Relaxed structures: F-43m BP(110) on I-42d CuInSe2(110)

6 cells of BP(110) on 2 of CuInSe2(110), with [1-1-1] along [1-10]; the film is strained by +4.7% and +4.4% in the plane and −1.1% along its normal. The learned potential PET-MAD placed the film on the substrate, for up to three pairs of terminations. DFT then relaxed up to 6 Å on each side of the interface, with the rest of the substrate held and the rest of the film rigid, and the same atoms of each slab alone.

The interface (84 B, 22 Cu, 22 In, 84 P and 44 Se atoms), relaxed in r2SCAN+rVV10:
256
Lattice="4.7131 6.689 0 -9.4933 6.689 0 0 0 56" pbc="T T F"
Se -6.941 7.616 6.515
Se 0.162 7.616 6.515
Se -2.388 4.078 6.682
Se -4.778 10.767 6.682
In -9.012 6.515 7.386
In -1.908 6.515 7.386
Cu -6.826 9.763 7.403
Cu 0.277 9.763 7.403
Cu -6.184 6.815 8.624
Cu 0.919 6.815 8.624
Se -5.91 4.343 8.727
Se 1.193 4.343 8.727
In -1.187 3.265 8.828
In -3.577 9.954 8.828
Se -3.761 7.378 8.959
Se 3.342 7.378 8.959
Se -7.209 7.451 10.727
Se -0.106 7.451 10.727
Cu -2.399 6.683 10.834
Cu 4.705 6.683 10.834
In -4.744 3.377 10.851
In 2.359 3.377 10.851
Se -2.302 4.273 10.985
Se -4.692 10.962 10.985
Se -1.115 0.937 12.775
Se -3.506 7.626 12.775
Cu -1.195 3.345 12.899
In -5.942 6.689 12.899
In 1.161 6.689 12.899
Cu -3.585 10.034 12.899
Se 1.099 4.08 13.023
Se -1.291 10.769 13.023
Se -2.453 4.08 14.821
Se -4.843 10.769 14.821
In 0 0 14.945
Cu -4.747 3.344 14.945
Cu 2.357 3.344 14.945
In -2.39 6.689 14.945
Se -7.057 7.626 15.068
Se 0.046 7.626 15.068
Se -5.862 4.282 16.867
Se 1.241 4.282 16.867
In -1.195 3.345 16.99
Cu -5.942 6.689 16.99
Cu 1.161 6.689 16.99
In -3.585 10.034 16.99
Se -3.648 7.424 17.114
Se 3.455 7.424 17.114
Se -7.199 7.424 18.913
Se -0.096 7.424 18.913
Cu 0 0 19.036
In -4.747 3.344 19.036
In 2.357 3.344 19.036
Cu -2.39 6.689 19.036
Se -2.31 4.282 19.16
Se -4.701 10.971 19.16
Se -1.115 0.937 20.958
Se -3.506 7.626 20.958
Cu -1.195 3.345 21.082
In -5.942 6.689 21.082
In 1.161 6.689 21.082
Cu -3.585 10.034 21.082
Se 1.099 4.08 21.205
Se -1.291 10.769 21.205
Cu -4.458 3.428 22.947
In -2.346 6.405 22.993
Se -4.899 10.864 22.968
In 0.029 0.111 23.145
Cu -7.129 10.023 23.058
Se -2.172 3.878 23.225
Se -0.036 7.705 23.179
Se -7.022 7.678 23.268
Se -5.841 4.452 24.744
In -3.33 9.849 24.761
Se 1.164 4.328 24.901
Cu 1.001 6.671 25.03
Se -3.526 7.348 25.118
Se 3.329 7.379 25.313
Cu -6.023 6.798 25.363
In -0.899 3.192 26.149
In -6.735 10.401 26.816
Se -7.571 7.938 26.907
Se -2.85 4.836 27.024
Cu -1.778 7.005 27.019
Cu 4.557 6.485 27.12
In -5.576 4.717 27.34
Se -4.227 10.054 27.269
Se 0.568 6.947 27.403
P -0.614 3.721 28.839
B -2.578 4.075 28.898
B 0.563 5.437 28.945
P -5.378 6.947 28.897
P -2.247 8.168 28.86
B -4.172 8.613 28.904
P 2.471 4.867 29.019
B -7.283 7.489 28.955
P 0.835 9.182 29.024
B -1.03 9.745 28.969
B 3.765 6.329 29.134
P -3.856 12.67 29.07
B -0.19 2.572 30.427
P -3.013 5.316 30.444
P -7.736 8.703 30.439
B -4.957 5.862 30.492
P 0.111 6.479 30.528
B -1.845 7.011 30.451
P 3.284 7.643 30.451
B 1.31 8.088 30.539
P -4.629 9.773 30.46
B -6.581 10.328 30.502
P -1.432 10.887 30.505
B -3.402 11.36 30.478
P -0.625 3.67 32.045
B -2.597 4.21 32.048
B 3.706 6.448 32.047
B -7.35 7.543 32.034
P -3.827 12.566 32.041
P 2.52 4.786 32.066
B 0.542 5.325 32.076
P -5.378 6.988 32.063
P -2.243 8.109 32.062
B -4.21 8.649 32.052
P 0.92 9.25 32.089
B -1.052 9.769 32.085
B -0.227 2.539 33.637
P -3.007 5.334 33.645
P 3.303 7.572 33.645
P -7.751 8.677 33.637
P -4.603 9.789 33.639
B -3.42 11.449 33.649
B -4.983 5.875 33.655
P 0.142 6.454 33.657
B -1.831 6.993 33.654
B 1.333 8.111 33.656
B -6.568 10.346 33.65
P -1.455 10.904 33.659
P -0.635 3.664 35.237
B -2.604 4.207 35.237
P 2.518 4.779 35.237
B 0.549 5.322 35.237
B 3.702 6.436 35.237
P -5.382 7.009 35.237
B -7.351 7.551 35.237
P -2.229 8.124 35.237
B -4.198 8.666 35.237
P 0.925 9.239 35.237
B -1.045 9.781 35.237
P -3.822 12.583 35.237
B -0.231 2.534 36.82
P -3.009 5.337 36.82
B -4.978 5.879 36.82
P 0.145 6.451 36.82
B -1.825 6.994 36.82
P 3.298 7.566 36.82
B 1.329 8.109 36.82
P -7.755 8.681 36.82
P -4.602 9.796 36.82
B -6.571 10.338 36.82
P -1.449 10.911 36.82
B -3.418 11.453 36.82
P -0.635 3.664 38.402
B -2.604 4.207 38.402
P 2.518 4.779 38.402
B 0.549 5.322 38.402
B 3.702 6.436 38.402
P -5.382 7.009 38.402
B -7.351 7.551 38.402
P -2.229 8.124 38.402
B -4.198 8.666 38.402
P 0.925 9.239 38.402
B -1.045 9.781 38.402
P -3.822 12.583 38.402
B -0.231 2.534 39.985
P -3.009 5.337 39.985
B -4.978 5.879 39.985
P 0.145 6.451 39.985
B -1.825 6.994 39.985
P 3.298 7.566 39.985
B 1.329 8.109 39.985
P -7.755 8.681 39.985
P -4.602 9.796 39.985
B -6.571 10.338 39.985
P -1.449 10.911 39.985
B -3.418 11.453 39.985
P -0.635 3.664 41.567
B -2.604 4.207 41.567
P 2.518 4.779 41.567
B 0.549 5.322 41.567
B 3.702 6.436 41.567
P -5.382 7.009 41.567
B -7.351 7.551 41.567
P -2.229 8.124 41.567
B -4.198 8.666 41.567
P 0.925 9.239 41.567
B -1.045 9.781 41.567
P -3.822 12.583 41.567
B -0.231 2.534 43.15
P -3.009 5.337 43.149
B -4.978 5.879 43.15
P 0.145 6.451 43.149
B -1.825 6.994 43.15
P 3.298 7.566 43.149
B 1.329 8.109 43.15
P -7.755 8.681 43.149
P -4.602 9.796 43.149
B -6.571 10.338 43.15
P -1.449 10.911 43.149
B -3.418 11.453 43.15
P -0.635 3.664 44.732
B -2.604 4.207 44.732
P 2.518 4.779 44.732
B 0.549 5.322 44.732
B 3.702 6.436 44.732
P -5.382 7.009 44.732
B -7.351 7.551 44.732
P -2.229 8.124 44.732
B -4.198 8.666 44.732
P 0.925 9.239 44.732
B -1.045 9.781 44.732
P -3.822 12.583 44.732
B -0.227 2.529 46.317
P -3.006 5.334 46.314
B -4.974 5.873 46.317
P 0.148 6.449 46.314
B -1.821 6.988 46.317
P 3.301 7.564 46.314
B 1.333 8.103 46.317
P -7.752 8.679 46.314
P -4.599 9.794 46.314
B -6.567 10.332 46.317
P -1.446 10.909 46.314
B -3.414 11.447 46.317
P -0.657 3.726 47.909
B -2.608 4.216 47.909
P 2.496 4.841 47.909
B 0.545 5.331 47.909
B 3.699 6.446 47.909
P -5.404 7.071 47.909
B -7.354 7.561 47.909
P -2.251 8.185 47.909
B -4.201 8.676 47.909
P 0.903 9.3 47.909
B -1.048 9.791 47.909
P -3.844 12.645 47.909
B -0.157 2.342 49.1
B -4.904 5.687 49.1
B -1.75 6.801 49.1
B 1.403 7.916 49.1
B -6.497 10.146 49.1
B -3.344 11.261 49.1
P -3.016 5.363 49.528
P 0.137 6.478 49.528
P 3.291 7.593 49.528
P -7.762 8.707 49.528
P -4.609 9.822 49.528
P -1.456 10.937 49.528

The strained slab of F-43m BP(110) alone (84 B and 84 P atoms), relaxed in r2SCAN+rVV10:
168
Lattice="4.7131 6.689 0 -9.4933 6.689 0 0 0 34.56" pbc="T T F"
P 2.522 4.832 6.949
P -0.629 3.72 6.952
P -5.377 7.06 6.953
P -2.225 8.174 6.952
P 0.929 9.289 6.953
P -3.817 12.634 6.954
B -2.516 4.028 7.377
B 0.638 5.148 7.376
B 3.789 6.258 7.383
B -7.262 7.373 7.378
B -4.109 8.487 7.381
B -0.958 9.603 7.376
P 0.136 6.546 8.549
P -1.454 11.002 8.546
B -0.221 2.575 8.56
P -3.016 5.426 8.55
B -4.964 5.913 8.559
B -1.813 7.029 8.56
P 3.291 7.659 8.554
B 1.342 8.144 8.56
P -7.767 8.772 8.55
P -4.607 9.887 8.553
B -6.558 10.373 8.556
B -3.403 11.487 8.561
P -0.621 3.696 10.145
B -2.588 4.228 10.141
P 2.531 4.803 10.146
B 0.565 5.345 10.137
B 3.717 6.453 10.141
P -5.367 7.038 10.142
B -7.337 7.569 10.137
P -2.207 8.156 10.142
B -4.176 8.683 10.14
P 0.944 9.266 10.145
B -1.023 9.807 10.14
P -3.808 12.609 10.143
B -0.223 2.573 11.73
P -2.991 5.371 11.726
B -4.965 5.918 11.73
P 0.162 6.485 11.727
B -1.81 7.034 11.727
P 3.314 7.596 11.725
B 1.343 8.147 11.733
P -7.746 8.71 11.724
P -4.59 9.824 11.726
B -6.561 10.372 11.733
P -1.437 10.946 11.729
B -3.41 11.487 11.733
P -0.621 3.693 13.321
B -2.59 4.236 13.322
P 2.533 4.808 13.321
B 0.563 5.351 13.322
B 3.717 6.465 13.322
P -5.367 7.038 13.321
B -7.337 7.58 13.322
P -2.214 8.153 13.321
B -4.183 8.695 13.322
P 0.939 9.267 13.321
B -1.03 9.81 13.322
P -3.807 12.612 13.321
B -0.216 2.563 14.904
P -2.994 5.366 14.904
B -4.963 5.908 14.904
P 0.159 6.48 14.904
B -1.81 7.023 14.904
P 3.313 7.595 14.904
B 1.343 8.138 14.904
P -7.74 8.71 14.904
P -4.587 9.825 14.904
B -6.557 10.367 14.904
P -1.434 10.94 14.904
B -3.403 11.482 14.904
P -0.621 3.693 16.486
B -2.59 4.236 16.486
P 2.533 4.808 16.486
B 0.563 5.351 16.486
B 3.717 6.465 16.486
P -5.367 7.038 16.486
B -7.337 7.58 16.486
P -2.214 8.153 16.486
B -4.183 8.695 16.486
P 0.939 9.267 16.486
B -1.03 9.81 16.486
P -3.807 12.612 16.486
B -0.216 2.563 18.069
P -2.994 5.366 18.069
B -4.963 5.908 18.069
P 0.159 6.48 18.069
B -1.81 7.023 18.069
P 3.313 7.595 18.069
B 1.343 8.138 18.069
P -7.74 8.71 18.069
P -4.587 9.825 18.069
B -6.557 10.367 18.069
P -1.434 10.94 18.069
B -3.403 11.482 18.069
P -0.621 3.693 19.651
B -2.59 4.236 19.651
P 2.533 4.808 19.651
B 0.563 5.351 19.651
B 3.717 6.465 19.651
P -5.367 7.038 19.651
B -7.337 7.58 19.651
P -2.214 8.153 19.651
B -4.183 8.695 19.651
P 0.939 9.267 19.651
B -1.03 9.81 19.651
P -3.807 12.612 19.651
B -0.216 2.563 21.234
P -2.994 5.366 21.234
B -4.963 5.908 21.234
P 0.159 6.48 21.234
B -1.81 7.023 21.234
P 3.313 7.595 21.234
B 1.343 8.138 21.234
P -7.74 8.71 21.234
P -4.587 9.825 21.234
B -6.557 10.367 21.234
P -1.434 10.94 21.234
B -3.403 11.482 21.234
P -0.621 3.693 22.816
B -2.59 4.236 22.816
P 2.533 4.808 22.816
B 0.563 5.351 22.816
B 3.717 6.465 22.816
P -5.367 7.038 22.816
B -7.337 7.58 22.816
P -2.214 8.153 22.816
B -4.183 8.695 22.816
P 0.939 9.267 22.816
B -1.03 9.81 22.816
P -3.807 12.612 22.816
B -0.212 2.558 24.401
P -2.991 5.363 24.398
B -4.959 5.902 24.401
P 0.162 6.478 24.398
B -1.806 7.017 24.401
P 3.316 7.593 24.398
B 1.347 8.132 24.401
P -7.737 8.708 24.398
P -4.584 9.823 24.398
B -6.553 10.361 24.401
P -1.431 10.938 24.398
B -3.399 11.476 24.401
P -0.642 3.755 25.993
B -2.593 4.245 25.993
P 2.511 4.87 25.993
B 0.56 5.36 25.993
B 3.713 6.475 25.993
P -5.389 7.1 25.993
B -7.34 7.59 25.993
P -2.236 8.214 25.993
B -4.186 8.705 25.993
P 0.917 9.329 25.993
B -1.033 9.82 25.993
P -3.829 12.674 25.993
B -0.142 2.371 27.184
B -4.889 5.716 27.184
B -1.736 6.83 27.184
B 1.418 7.945 27.184
B -6.482 10.175 27.184
B -3.329 11.29 27.184
P -3.001 5.392 27.612
P 0.152 6.507 27.612
P 3.305 7.622 27.612
P -7.748 8.736 27.612
P -4.595 9.851 27.612
P -1.441 10.966 27.612
